Relaxed structures from a DFT study of one NH3 molecule in amorphous SiO2 of ordinary density, built by bond switching

They can include metastable forms, forms that only their symmetry keeps from distorting, and reference structures, such as a clean host or a free molecule. Many lattices were held, and may come from another functional. Learned potentials proposed many of the starting structures, and made any amorphous part.

A cell of the film with one added NH3 (3 H, 1 N, 72 O and 36 Si atoms), relaxed in r2SCAN+rVV10:
112
Lattice="11.4902 0.0023 0.0494 0.0017 11.7105 0.0344 0.0495 0.0341 11.5699" pbc="T T T"
H 3.212 11.55 0.059
O 4.806 4.204 0.218
O 2.466 5.771 0.233
Si 5.974 7.606 0.229
Si 1.045 2.068 0.258
Si 4.154 2.719 0.312
O 0.707 7.665 0.303
O 2.566 2.644 0.533
O 0.987 0.532 0.696
N 3.273 11.284 1.043
O 0.015 3.029 1.061
O 4.975 6.707 1.123
O 7.076 8.315 1.12
H 3.684 10.351 1.083
Si 7.981 4.21 1.155
Si 1.463 6.551 1.253
Si 6.632 1.538 1.413
H 3.927 0.216 1.463
O 5.05 2.006 1.514
Si 5.182 5.158 1.491
O 7.752 2.677 1.574
O 9.451 4.696 1.572
O 6.767 5.035 1.856
O 0.438 5.485 1.894
O 9.329 9.166 1.892
Si 10.931 4.226 2.041
Si 1.485 11.36 2.06
O 2.322 7.284 2.428
Si 7.886 8.676 2.444
O 11.382 10.868 2.407
O 6.906 0.54 2.62
O 4.201 4.691 2.659
O 2.157 9.941 2.682
Si 10.584 9.55 2.835
O 0.091 8.29 2.915
O 1.873 0.848 3.08
Si 1.655 8.524 3.255
O 7.122 9.813 3.282
O 7.934 7.412 3.456
O 10.773 3.751 3.585
Si 7.067 11.278 3.926
O 3.399 2.704 4.196
Si 4.106 4.147 4.169
O 9.939 9.674 4.309
Si 2.431 1.442 4.459
O 8.257 3.705 4.505
O 5.613 4.019 4.723
O 5.738 11.377 4.824
O 8.374 11.622 4.837
Si 9.829 3.569 4.889
O 3.231 5.258 4.933
O 1.837 8.539 4.854
Si 8.168 7.179 5.034
O 3.219 0.267 5.23
O 9.768 6.974 5.214
O 1.238 1.955 5.428
Si 7.04 4.312 5.398
Si 9.704 10.827 5.385
O 7.306 5.902 5.534
O 10.07 2.156 5.592
O 11.099 11.612 5.589
O 0.8 6.134 5.652
O 4.062 9.489 5.712
Si 4.45 11.069 5.726
O 7.675 8.414 5.97
Si 11.369 1.385 6.133
O 10.216 4.601 6.071
Si 2.309 5.796 6.131
Si 10.748 6.114 6.163
Si 2.728 8.692 6.189
O 2.987 7.168 6.705
O 9.466 10.146 6.826
O 7.042 3.594 6.851
O 2.232 4.614 7.221
Si 8.206 9.248 7.259
O 4.766 11.418 7.276
O 1.993 9.519 7.388
O 4.546 3.37 7.655
O 10.604 6.674 7.672
O 7.105 10.312 7.728
O 11.449 1.46 7.751
Si 6.091 3.384 8.134
Si 3.053 3.64 8.212
O 2.39 2.184 8.313
Si 5.632 10.524 8.301
O 8.628 8.283 8.469
O 5.01 9.035 8.516
Si 9.505 6.974 8.818
Si 1.102 1.371 8.85
O 6.548 2.021 8.908
Si 1.674 9.925 8.932
O 8.508 5.727 8.963
O 6.182 4.637 9.143
O 1.465 11.512 9.085
O 0.428 9.077 9.53
O 3.021 4.434 9.632
O 1.306 6.539 9.604
O 5.641 11.342 9.688
O 3.856 6.96 9.758
Si 4.196 8.539 9.819
O 2.9 9.498 9.922
Si 7.317 5.385 9.993
Si 5.93 1.142 10.124
O 0.689 2.088 10.245
Si 2.691 5.912 10.191
O 10.284 7.184 10.218
Si 0.33 7.65 10.307
O 4.537 1.888 10.543
O 6.737 6.738 10.659
O 7.886 4.39 11.124
O 5.105 8.794 11.133
O 6.841 1.003 11.463

A cell of the film with one added NH3 (3 H, 1 N, 72 O and 36 Si atoms), relaxed in r2SCAN+rVV10:
112
Lattice="11.4902 0.0023 0.0494 0.0017 11.7105 0.0344 0.0495 0.0341 11.5699" pbc="T T T"
O 5.055 4.278 0.23
O 2.598 5.809 0.207
O 0.723 7.551 0.203
Si 6.07 7.664 0.249
Si 1.335 2.236 0.333
Si 4.383 2.797 0.35
O 2.795 2.92 0.542
N 0.771 10.286 0.514
H 0.45 9.324 0.629
O 1.493 0.755 0.887
O 0.221 3.116 1.114
O 7.162 8.443 1.112
Si 8.167 4.253 1.164
Si 1.59 6.583 1.217
O 5.146 6.752 1.208
Si 6.813 1.574 1.453
O 7.96 2.706 1.544
Si 5.386 5.199 1.537
O 5.259 2.098 1.561
O 9.639 4.753 1.58
O 6.968 5.065 1.909
O 0.631 5.545 1.998
Si 11.1 4.289 2.104
O 9.343 9.3 2.067
Si 1.245 11.442 2.169
O 2.43 7.493 2.273
Si 7.874 8.763 2.505
O 2.277 10.199 2.609
O 7.121 0.62 2.694
O 4.378 4.71 2.673
O 11.183 11.143 2.726
O 0.232 8.548 2.815
Si 10.583 9.672 3.024
Si 1.816 8.734 3.136
O 1.691 0.872 3.277
O 7.104 9.872 3.375
O 7.916 7.466 3.468
O 10.883 3.79 3.634
Si 7.177 11.352 4.004
O 3.399 2.749 4.163
Si 4.189 4.148 4.168
Si 2.441 1.493 4.526
O 8.356 3.711 4.55
O 10.097 9.596 4.552
O 2.019 8.64 4.729
O 5.676 3.972 4.784
Si 9.931 3.578 4.933
O 3.31 5.291 4.891
O 5.874 11.547 4.924
O 8.521 11.592 4.899
O 9.845 6.853 5.049
Si 8.245 7.154 5.016
O 3.317 0.344 5.241
Si 7.116 4.3 5.429
O 7.355 5.899 5.523
Si 9.825 10.833 5.544
O 1.344 2.018 5.61
O 10.167 2.16 5.628
O 0.894 6.185 5.693
O 4.206 9.578 5.694
Si 4.552 11.174 5.758
O 11.207 11.63 5.781
O 7.862 8.371 6.019
O 10.344 4.594 6.127
Si 2.423 5.835 6.115
Si 10.82 6.13 6.119
Si 2.864 8.759 6.103
Si 11.456 1.434 6.257
O 3.103 7.233 6.623
O 7.155 3.612 6.897
O 9.537 10.185 6.989
O 2.411 4.656 7.218
Si 8.26 9.263 7.312
O 2.084 9.564 7.299
O 4.792 11.482 7.335
O 10.554 6.806 7.564
O 7.116 10.331 7.639
O 4.673 3.316 7.675
O 11.496 1.554 7.88
Si 6.21 3.365 8.18
Si 3.182 3.63 8.206
O 2.485 2.187 8.331
Si 5.689 10.565 8.312
O 5.081 9.07 8.517
O 8.609 8.336 8.577
Si 9.502 7.005 8.774
Si 1.742 9.907 8.846
Si 1.209 1.386 8.913
O 8.514 5.753 8.902
O 6.7 2.013 8.954
O 1.477 11.487 9.075
O 6.257 4.612 9.206
O 0.52 8.981 9.409
O 1.404 6.438 9.533
O 3.17 4.416 9.632
O 3.939 6.969 9.706
O 5.784 11.348 9.714
Si 4.267 8.549 9.806
O 2.943 9.48 9.871
Si 7.392 5.409 10.014
O 10.355 7.117 10.14
Si 6.078 1.139 10.18
Si 2.814 5.892 10.16
Si 0.408 7.546 10.185
O 0.894 2.074 10.352
O 4.709 1.926 10.599
O 6.83 6.767 10.694
O 8.063 4.471 11.137
O 5.152 8.789 11.13
O 6.995 0.986 11.515
H 1.672 10.268 11.523
H 0.132 10.827 11.53

A cell of the film with one added NH3 (3 H, 1 N, 72 O and 36 Si atoms), relaxed in r2SCAN+rVV10:
112
Lattice="11.6134 0.1651 0.2211 0.1657 11.8812 -0.0289 0.2211 -0.0281 11.6669" pbc="T T T"
Si 5.81 10.812 0.382
O 10.466 6.221 0.593
Si 11.586 2.864 1.047
O 11.653 8.614 1.046
Si 1.111 9.655 0.959
Si 9.504 5.039 1.082
O 7.227 11.173 1.064
O 4.458 2.262 1.21
O 11.203 1.317 1.276
O 6.426 4.324 1.539
O 2.483 9.056 1.51
O 4.816 10.257 1.512
O 1.325 3.053 1.636
O 10.408 3.818 1.626
O 0.595 10.745 2.026
O 9.666 11.361 1.974
O 8.554 5.642 2.26
Si 8.127 11.684 2.287
Si 10.911 0.166 2.364
Si 3.792 9.354 2.376
O 7.806 1.411 2.515
O 4.369 7.865 2.662
Si 4.231 2.119 2.794
Si 7.179 4.984 2.814
O 3.4 0.752 3.046
Si 1.731 3.528 3.137
O 3.334 3.359 3.306
O 1.402 5.081 3.316
O 6.177 6.011 3.528
O 6.608 8.575 3.549
O 5.585 2.072 3.679
O 11.51 7.392 3.693
Si 5.485 7.452 3.75
O 7.683 10.937 3.666
Si 7.192 2.198 3.794
O 7.561 3.78 3.841
O 9.182 8.774 3.775
O 3.469 10.155 3.771
O 10.913 0.789 3.853
O 0.963 2.598 4.226
Si 7.775 9.424 4.233
Si 0.918 6.252 4.312
Si 3.255 11.683 4.295
Si 10.177 7.767 4.539
Si 0.375 1.168 4.718
O 2.192 7.143 4.787
O 1.581 0.084 4.852
O 9.409 6.39 4.988
O 7.864 1.529 5.094
O 4.811 7.488 5.214
O 4.112 0.23 5.502
O 11.713 5.808 5.774
O 7.519 9.331 5.83
Si 3.357 7.27 5.894
O 10.654 8.542 5.891
H 7.683 4.69 5.961
O 11.203 1.498 6.343
Si 10.084 5.548 6.279
O 10.294 3.946 6.5
Si 7.714 1.161 6.659
N 8.122 5.194 6.737
O 3.406 5.836 6.66
Si 4.874 0.374 6.914
H 7.611 6.069 6.861
O 3.116 8.525 6.915
O 6.133 1.426 6.956
O 8.172 11.5 7.039
Si 7.173 10.217 7.138
O 5.652 10.785 7.176
Si 10.343 2.537 7.251
Si 10.83 8.003 7.404
O 8.792 2.053 7.465
H 7.988 4.636 7.582
O 10.144 6.546 7.595
O 0.774 7.791 7.594
O 4.15 3.569 7.879
Si 3.877 5.153 8.031
O 3.867 0.919 8.051
Si 2.026 8.654 8.119
O 10.063 9.075 8.336
O 5.237 5.913 8.526
O 7.303 9.317 8.454
O 1.555 10.15 8.546
O 11.014 2.636 8.716
Si 3.592 2.337 8.788
O 2.009 2.574 8.886
O 2.76 5.384 9.197
Si 0.604 2.114 9.507
O 2.656 8.011 9.46
O 0.716 0.53 9.755
Si 10.202 9.147 9.938
Si 0.868 10.826 9.868
Si 7.265 8.868 9.997
Si 5.657 6.218 10.072
O 6.808 7.33 10.081
O 4.292 2.361 10.25
Si 2.805 6.616 10.26
O 10.931 10.539 10.296
O 11.132 7.886 10.363
O 8.747 9.049 10.623
O 6.302 4.881 10.661
O 0.364 2.893 10.905
O 4.307 6.611 10.906
O 6.224 9.702 10.881
O 1.644 10.344 11.203
O 5.296 0.216 11.337
O 6.754 2.46 11.312
O 1.584 6.464 11.303
Si 5.252 1.819 11.431
O 8.724 4.385 11.606
Si 7.146 3.991 11.687
Si 11.73 7.297 11.747

A cell of the film with one added NH3 (3 H, 1 N, 72 O and 36 Si atoms), relaxed in r2SCAN+rVV10:
112
Lattice="11.6134 0.1651 0.2211 0.1657 11.8812 -0.0289 0.2211 -0.0281 11.6669" pbc="T T T"
Si 11.531 7.219 0.202
Si 5.935 10.856 0.388
O 0.222 8.392 0.839
O 10.485 6.23 0.899
Si 1.151 9.708 0.958
O 7.386 11.18 1.003
O 4.458 2.242 1.063
Si 11.592 2.883 1.083
Si 9.518 5.012 1.268
O 2.649 9.271 1.326
O 11.377 1.311 1.359
O 1.391 3.186 1.5
O 6.404 4.32 1.528
O 4.961 10.426 1.596
O 10.424 3.77 1.786
O 9.773 11.376 1.998
O 0.649 10.692 2.14
Si 8.228 11.684 2.277
Si 11.01 0.166 2.429
O 8.51 5.608 2.396
Si 3.862 9.501 2.353
O 7.886 1.408 2.505
Si 4.247 2.123 2.652
O 4.4 8.01 2.683
O 3.317 0.825 2.935
Si 7.089 4.972 2.851
Si 1.831 3.637 2.995
O 3.425 3.411 3.17
O 1.603 5.219 3.155
O 5.593 1.959 3.524
O 6.057 6.016 3.485
O 6.69 8.531 3.596
O 7.753 10.903 3.627
O 11.587 7.416 3.744
O 3.431 10.265 3.737
Si 7.178 2.172 3.753
Si 5.481 7.493 3.773
O 9.262 8.752 3.832
O 10.958 0.836 3.896
O 7.443 3.757 3.859
O 1.002 2.735 4.075
Si 1.109 6.312 4.223
Si 7.845 9.411 4.25
Si 3.249 11.804 4.231
Si 10.276 7.8 4.623
Si 0.422 1.34 4.684
O 2.281 7.27 4.773
O 1.627 0.264 4.885
O 7.827 1.508 5.067
O 9.602 6.381 5.119
O 4.84 7.541 5.249
O 4.173 0.358 5.376
O 0.434 5.476 5.445
O 7.629 9.362 5.855
Si 3.394 7.311 5.953
O 10.781 8.566 5.963
Si 10.52 5.597 6.233
O 11.261 1.769 6.295
O 10.058 4.101 6.5
Si 7.72 1.23 6.648
O 3.377 5.815 6.601
Si 4.913 0.423 6.798
O 6.135 1.493 6.967
O 3.208 8.493 7.044
O 5.689 10.82 7
O 8.201 11.579 7.032
Si 7.227 10.29 7.11
Si 10.308 2.689 7.231
O 8.815 2.093 7.446
Si 11.015 8.03 7.481
O 10.486 6.483 7.583
O 0.939 7.915 7.646
O 3.687 3.4 7.72
O 3.846 0.795 7.964
Si 3.661 5.001 7.951
Si 2.172 8.834 8.326
O 10.05 8.913 8.427
O 5.1 5.464 8.536
O 7.298 9.546 8.52
O 11.042 2.857 8.656
O 1.18 10.157 8.661
H 3.626 10.941 8.651
Si 3.471 2.173 8.755
H 4.551 9.591 8.775
N 3.637 9.979 9.003
O 2.53 5.32 9.081
O 1.932 2.094 9.159
Si 0.379 2.042 9.567
O 6.303 7.462 9.656
O 2.453 7.92 9.672
Si 7.119 8.804 9.934
O 11.617 0.655 9.989
Si 5.524 6.094 9.962
Si 10.067 8.871 10.037
H 3.55 10.024 10.02
Si 0.459 10.806 9.953
O 4.395 2.323 10.078
Si 2.65 6.441 10.258
O 11.057 7.677 10.49
O 10.634 10.298 10.537
O 8.576 8.587 10.592
O 6.54 5.124 10.707
O 4.173 6.324 10.845
O 6.221 9.65 10.967
O 11.796 3.057 11.15
O 5.469 0.234 11.248
O 6.785 2.577 11.212
O 1.425 10.529 11.239
Si 5.333 1.841 11.308
O 1.512 6.203 11.376
Si 7.213 4.069 11.695
O 8.809 4.371 11.732

A cell of the film with one added NH3 (3 H, 1 N, 72 O and 36 Si atoms), relaxed in r2SCAN+rVV10:
112
Lattice="11.6134 0.1651 0.2211 0.1657 11.8812 -0.0289 0.2211 -0.0281 11.6669" pbc="T T T"
Si 5.831 10.823 0.402
O 10.49 6.397 0.8
Si 1.153 9.807 0.899
Si 11.543 2.914 1.027
O 7.284 11.155 1.025
O 11.665 8.787 1.065
O 11.031 1.402 1.249
O 4.494 2.281 1.219
Si 9.527 5.168 1.177
O 2.532 9.201 1.421
O 6.732 4.034 1.472
O 1.343 2.98 1.57
O 4.907 10.27 1.595
O 10.476 3.945 1.662
O 0.682 10.93 1.953
O 9.7 11.293 2.022
Si 10.888 0.229 2.344
Si 8.146 11.614 2.298
O 8.554 5.675 2.377
Si 3.804 9.387 2.376
O 7.836 1.332 2.561
O 4.298 7.868 2.65
Si 4.269 2.103 2.791
Si 7.189 4.865 2.76
O 3.409 0.747 3.032
Si 1.77 3.513 3.043
O 1.476 5.091 3.145
O 3.356 3.341 3.289
O 6.036 5.868 3.308
O 6.615 8.413 3.484
O 7.666 10.808 3.631
O 5.601 2.02 3.695
Si 5.446 7.328 3.654
O 11.509 7.302 3.743
O 10.902 0.844 3.838
Si 7.21 2.164 3.808
O 9.141 8.63 3.831
O 3.434 10.162 3.778
O 7.566 3.739 3.882
O 0.958 2.66 4.167
Si 1.023 6.185 4.225
Si 7.716 9.303 4.218
Si 3.243 11.699 4.286
Si 10.163 7.661 4.579
Si 0.38 1.232 4.677
O 1.569 0.139 4.835
O 2.244 7.078 4.776
O 7.861 1.459 5.111
O 9.512 6.236 5.096
O 4.836 7.381 5.156
O 4.087 0.24 5.508
O 0.342 5.389 5.478
O 7.393 9.259 5.806
Si 3.406 7.244 5.892
O 10.652 8.443 5.917
Si 10.418 5.471 6.228
O 11.221 1.618 6.305
O 9.984 3.968 6.534
Si 7.691 1.07 6.659
O 3.45 5.884 6.773
O 3.116 8.546 6.846
Si 4.835 0.367 6.929
O 6.125 1.383 6.992
O 8.113 11.4 7.019
Si 7.079 10.144 7.124
Si 10.277 2.54 7.235
O 5.574 10.76 7.19
Si 10.832 7.935 7.436
O 8.805 1.897 7.501
O 10.318 6.388 7.574
O 0.775 7.821 7.601
O 3.825 0.951 8.045
O 4.156 3.609 7.966
Si 2.037 8.71 8.057
Si 3.902 5.195 8.151
O 9.96 8.923 8.345
O 1.561 10.22 8.44
O 7.214 9.261 8.452
O 10.977 2.751 8.676
O 5.268 5.887 8.708
Si 3.565 2.354 8.82
O 1.98 2.629 8.882
H 6.975 3.847 8.891
H 8.29 4.798 9.218
H 8.402 3.161 9.308
O 2.767 5.46 9.295
O 2.631 8.101 9.422
Si 0.56 2.177 9.473
N 7.789 3.954 9.501
O 0.629 0.583 9.648
Si 0.844 10.878 9.757
Si 10.153 9.155 9.93
Si 7.225 8.882 10.016
O 10.916 10.555 10.147
O 6.843 7.331 10.184
O 4.239 2.331 10.285
Si 5.61 6.301 10.257
Si 2.779 6.75 10.294
O 11.072 7.921 10.429
O 8.704 9.153 10.62
O 0.299 2.928 10.878
O 6.169 9.714 10.885
O 4.253 6.858 10.963
O 6.077 5.04 11.092
O 1.623 10.438 11.104
O 6.75 2.445 11.206
O 1.566 6.609 11.344
O 5.29 0.222 11.381
Si 5.269 1.833 11.437
Si 7.278 4.004 11.473
O 8.839 4.598 11.611
Si 11.717 7.427 11.831

A cell of the film with one added NH3 (3 H, 1 N, 72 O and 36 Si atoms), relaxed in r2SCAN+rVV10:
112
Lattice="11.6134 0.1651 0.2211 0.1657 11.8812 -0.0289 0.2211 -0.0281 11.6669" pbc="T T T"
Si 5.776 10.825 0.445
O 10.548 6.139 0.564
Si 1.09 9.623 0.92
Si 11.596 2.843 1.016
O 11.704 8.532 0.95
Si 9.543 5.006 1.076
O 11.274 1.283 1.248
O 7.165 11.152 1.191
O 4.516 2.246 1.284
O 6.442 4.39 1.536
O 2.449 9.054 1.519
O 1.366 3.053 1.552
O 10.416 3.764 1.643
O 4.731 10.322 1.551
O 9.632 11.411 1.927
O 0.514 10.667 2.006
Si 10.899 0.152 2.329
O 8.623 5.642 2.265
Si 3.735 9.384 2.401
Si 8.116 11.698 2.353
O 7.754 1.419 2.578
O 4.335 7.895 2.658
Si 7.22 5.028 2.806
Si 4.243 2.126 2.856
Si 1.735 3.551 3.05
O 3.41 0.765 3.112
O 1.453 5.129 3.154
O 3.323 3.371 3.324
O 6.258 6.118 3.497
O 6.501 8.732 3.568
O 11.444 7.324 3.707
Si 5.474 7.513 3.726
O 10.889 0.795 3.811
O 5.564 2.133 3.793
Si 7.181 2.243 3.849
O 7.55 3.82 3.839
O 9.061 8.608 3.808
O 3.385 10.172 3.803
O 7.807 10.949 3.77
O 0.895 2.667 4.128
Si 0.99 6.255 4.2
Si 7.745 9.422 4.295
Si 3.204 11.701 4.346
Si 10.114 7.675 4.568
Si 0.321 1.242 4.666
O 2.199 7.207 4.685
O 1.526 0.168 4.857
O 9.48 6.246 5.1
O 7.854 1.582 5.152
O 4.804 7.467 5.194
O 0.33 5.473 5.471
O 4.028 0.221 5.588
H 5.129 4.257 5.557
Si 3.324 7.323 5.853
O 10.603 8.488 5.887
O 7.492 9.291 5.889
H 5.979 5.603 5.992
Si 10.416 5.521 6.246
O 11.123 1.641 6.265
N 5.535 4.758 6.35
O 10.011 4.017 6.567
Si 7.672 1.138 6.696
H 6.257 4.155 6.745
O 3.284 5.94 6.668
O 3.081 8.628 6.806
Si 4.821 0.352 6.988
O 6.088 1.4 6.977
O 8.126 11.472 7.052
Si 7.128 10.189 7.189
O 5.608 10.758 7.205
Si 10.246 2.574 7.262
Si 10.816 8.002 7.415
O 8.753 1.993 7.537
O 10.303 6.461 7.567
O 0.761 7.888 7.556
Si 4.145 5.131 7.816
O 4.187 3.488 7.919
Si 2.054 8.7 8.068
O 3.859 0.885 8.165
O 9.961 9 8.337
O 5.36 6.021 8.508
O 7.25 9.331 8.531
O 1.61 10.194 8.535
O 11.014 2.695 8.668
Si 3.581 2.337 8.862
O 1.995 2.565 8.913
O 2.987 5.339 9.064
O 2.694 7.988 9.357
Si 0.571 2.123 9.483
O 0.631 0.535 9.721
Si 0.873 10.832 9.843
Si 10.175 9.11 9.937
Si 5.691 6.245 10.075
Si 2.879 6.555 10.106
Si 7.256 8.879 10.076
O 6.866 7.332 10.205
O 10.956 10.481 10.239
O 4.25 2.366 10.341
O 11.074 7.815 10.312
O 6.295 4.877 10.65
O 8.746 9.107 10.671
O 0.298 2.896 10.877
O 4.326 6.651 10.875
O 6.208 9.694 10.97
O 1.606 6.388 11.107
O 1.635 10.37 11.195
O 6.757 2.476 11.342
O 5.321 0.229 11.363
Si 5.261 1.83 11.477
O 8.738 4.377 11.614
Si 11.776 7.216 11.644
Si 7.149 4.015 11.685

A cell of the film with one added NH3 (3 H, 1 N, 72 O and 36 Si atoms), relaxed in r2SCAN+rVV10:
112
Lattice="11.6134 0.1651 0.2211 0.1657 11.8812 -0.0289 0.2211 -0.0281 11.6669" pbc="T T T"
Si 5.852 10.863 0.481
O 10.495 6.296 0.747
Si 11.554 2.954 1.035
Si 1.108 9.774 0.982
O 11.673 8.708 1.079
O 7.283 11.188 1.147
O 4.48 2.349 1.236
Si 9.505 5.116 1.184
O 11.33 1.402 1.363
O 1.381 3.302 1.37
O 2.516 9.178 1.456
O 6.425 4.422 1.583
O 4.856 10.338 1.621
O 10.391 3.869 1.705
O 9.713 11.497 2.019
O 0.615 10.814 2.098
O 8.554 5.718 2.36
Si 3.781 9.425 2.405
Si 8.171 11.746 2.366
Si 10.963 0.277 2.471
O 7.75 1.456 2.602
O 4.332 7.927 2.704
Si 4.223 2.162 2.809
Si 1.696 3.666 2.921
Si 7.166 5.052 2.883
O 3.453 0.759 3.029
O 1.539 5.257 3.134
O 3.241 3.347 3.307
O 6.156 6.093 3.565
O 6.559 8.676 3.601
O 5.537 2.181 3.748
O 7.762 10.976 3.745
O 0.692 2.79 3.829
O 11.487 7.4 3.753
Si 5.46 7.525 3.79
O 3.411 10.194 3.808
O 10.925 0.88 3.941
Si 7.151 2.272 3.87
O 7.545 3.838 3.881
O 9.127 8.726 3.873
Si 1.017 6.302 4.229
Si 7.751 9.467 4.31
Si 3.204 11.737 4.284
Si 10.162 7.767 4.615
O 1.53 0.203 4.748
Si 0.418 1.437 4.76
O 2.193 7.24 4.816
O 9.501 6.34 5.11
O 7.78 1.599 5.187
O 4.795 7.561 5.26
O 0.333 5.444 5.449
O 4.016 0.301 5.54
H 2.647 2.596 5.603
Si 3.353 7.338 5.942
O 7.483 9.385 5.905
N 1.748 2.394 6.046
O 10.684 8.524 5.957
Si 10.404 5.552 6.228
O 10.981 1.669 6.253
H 1.388 3.295 6.37
O 9.955 4.063 6.528
Si 7.616 1.228 6.746
O 3.364 5.883 6.68
H 1.939 1.816 6.863
Si 4.785 0.413 6.954
O 6.027 1.473 7.031
O 3.109 8.574 6.982
O 8.076 11.565 7.114
Si 7.095 10.273 7.199
O 5.559 10.82 7.199
Si 10.175 2.632 7.252
Si 10.844 7.997 7.474
O 8.684 2.09 7.598
O 10.344 6.452 7.579
O 0.776 7.865 7.685
O 4.027 3.614 7.924
O 3.754 0.97 8.081
Si 3.821 5.211 8.068
Si 2.032 8.732 8.193
O 9.953 8.959 8.396
O 7.228 9.419 8.541
O 11.045 2.819 8.605
O 5.185 5.937 8.568
O 1.55 10.235 8.58
Si 3.568 2.377 8.883
O 1.99 2.594 9.099
O 2.687 5.485 9.209
Si 0.487 2.188 9.512
O 2.647 8.106 9.549
O 0.5 0.59 9.671
Si 0.78 10.897 9.867
Si 10.141 9.117 9.992
Si 5.632 6.243 10.102
O 6.753 7.38 10.108
Si 7.211 8.913 10.064
O 4.381 2.39 10.271
Si 2.783 6.682 10.312
O 10.874 10.522 10.262
O 11.087 7.881 10.44
O 6.296 4.924 10.701
O 8.697 9.058 10.692
O 4.283 6.626 10.946
O 6.197 9.733 10.989
O 11.722 3.108 11.1
O 1.558 10.505 11.228
O 5.37 0.276 11.425
O 6.815 2.531 11.384
O 1.578 6.523 11.367
Si 5.322 1.877 11.485
Si 7.165 4.079 11.742
O 8.735 4.506 11.678
Si 11.731 7.358 11.832

A cell of the film with one added NH3 (3 H, 1 N, 72 O and 36 Si atoms), relaxed in r2SCAN+rVV10:
112
Lattice="11.6134 0.1651 0.2211 0.1657 11.8812 -0.0289 0.2211 -0.0281 11.6669" pbc="T T T"
Si 5.793 10.759 0.399
O 10.478 6.192 0.467
Si 11.642 2.857 0.942
Si 1.117 9.589 0.939
Si 9.536 5.015 1.019
O 11.611 8.591 1.009
O 11.268 1.307 1.156
O 4.479 2.25 1.174
O 7.181 11.045 1.168
O 4.714 10.204 1.447
O 1.397 3.042 1.508
O 10.472 3.805 1.532
O 6.465 4.326 1.517
O 2.427 8.924 1.553
O 9.705 11.351 1.806
O 0.622 10.741 1.945
Si 10.934 0.163 2.24
O 8.633 5.599 2.236
Si 8.19 11.595 2.286
Si 3.758 9.285 2.368
O 7.826 1.316 2.511
O 4.374 7.812 2.656
Si 4.265 2.077 2.757
Si 7.246 4.957 2.796
O 3.427 0.71 2.991
Si 1.777 3.522 3.015
O 1.502 5.095 3.145
O 3.36 3.312 3.269
O 6.29 6.045 3.482
O 6.543 8.675 3.497
O 5.611 2.023 3.645
O 10.9 0.803 3.721
O 11.555 7.316 3.732
Si 5.534 7.447 3.717
O 3.421 10.121 3.741
O 7.966 10.814 3.696
Si 7.222 2.151 3.766
O 7.604 3.72 3.773
O 9.077 8.374 3.784
O 0.933 2.636 4.086
Si 1.086 6.227 4.209
Si 7.825 9.294 4.23
Si 3.226 11.661 4.239
Si 0.343 1.208 4.591
Si 10.195 7.555 4.604
O 2.345 7.14 4.663
O 1.548 0.125 4.758
O 7.876 1.476 5.069
O 9.736 6.127 5.217
O 4.907 7.456 5.206
O 4.063 0.185 5.468
O 0.515 5.507 5.54
Si 3.439 7.268 5.844
O 10.624 8.582 5.815
O 7.53 9.223 5.822
O 11.155 1.586 6.197
Si 10.668 5.486 6.526
Si 7.696 1.085 6.622
O 10.076 3.975 6.629
O 3.428 5.864 6.676
O 3.131 8.545 6.819
Si 4.856 0.309 6.864
O 6.114 1.353 6.901
O 8.138 11.418 6.985
Si 7.146 10.136 7.098
O 5.62 10.709 7.11
Si 10.274 2.491 7.221
Si 10.783 8.148 7.353
O 8.78 1.918 7.472
O 0.752 7.884 7.504
O 10.147 6.683 7.575
H 0.975 4.196 7.815
O 4.203 3.569 7.861
N 0.267 4.924 7.914
O 3.869 0.89 8.007
Si 3.967 5.161 8.02
Si 2.055 8.676 8.029
H 0.778 5.793 8.066
O 10.074 9.232 8.302
O 7.275 9.281 8.445
O 5.297 5.949 8.517
O 1.622 10.167 8.504
Si 3.633 2.316 8.738
O 11.051 2.454 8.651
O 2.034 2.57 8.785
H 11.353 4.901 8.988
O 2.851 5.358 9.206
O 2.677 7.976 9.34
Si 0.662 2.037 9.449
O 0.897 0.497 9.809
Si 10.228 9.222 9.91
Si 0.97 10.791 9.865
Si 7.29 8.864 9.994
Si 5.708 6.238 10.066
O 6.894 7.312 10.131
O 4.3 2.302 10.214
Si 2.857 6.637 10.219
O 11.138 7.923 10.287
O 11.014 10.575 10.297
O 8.776 9.125 10.593
O 6.27 4.872 10.667
O 0.393 2.9 10.793
O 4.349 6.686 10.874
O 6.233 9.673 10.88
O 1.596 6.502 11.22
O 1.734 10.216 11.168
O 5.353 0.19 11.348
O 6.769 2.453 11.277
Si 5.278 1.792 11.402
O 8.735 4.37 11.558
Si 7.153 3.985 11.661
Si 11.725 7.303 11.67
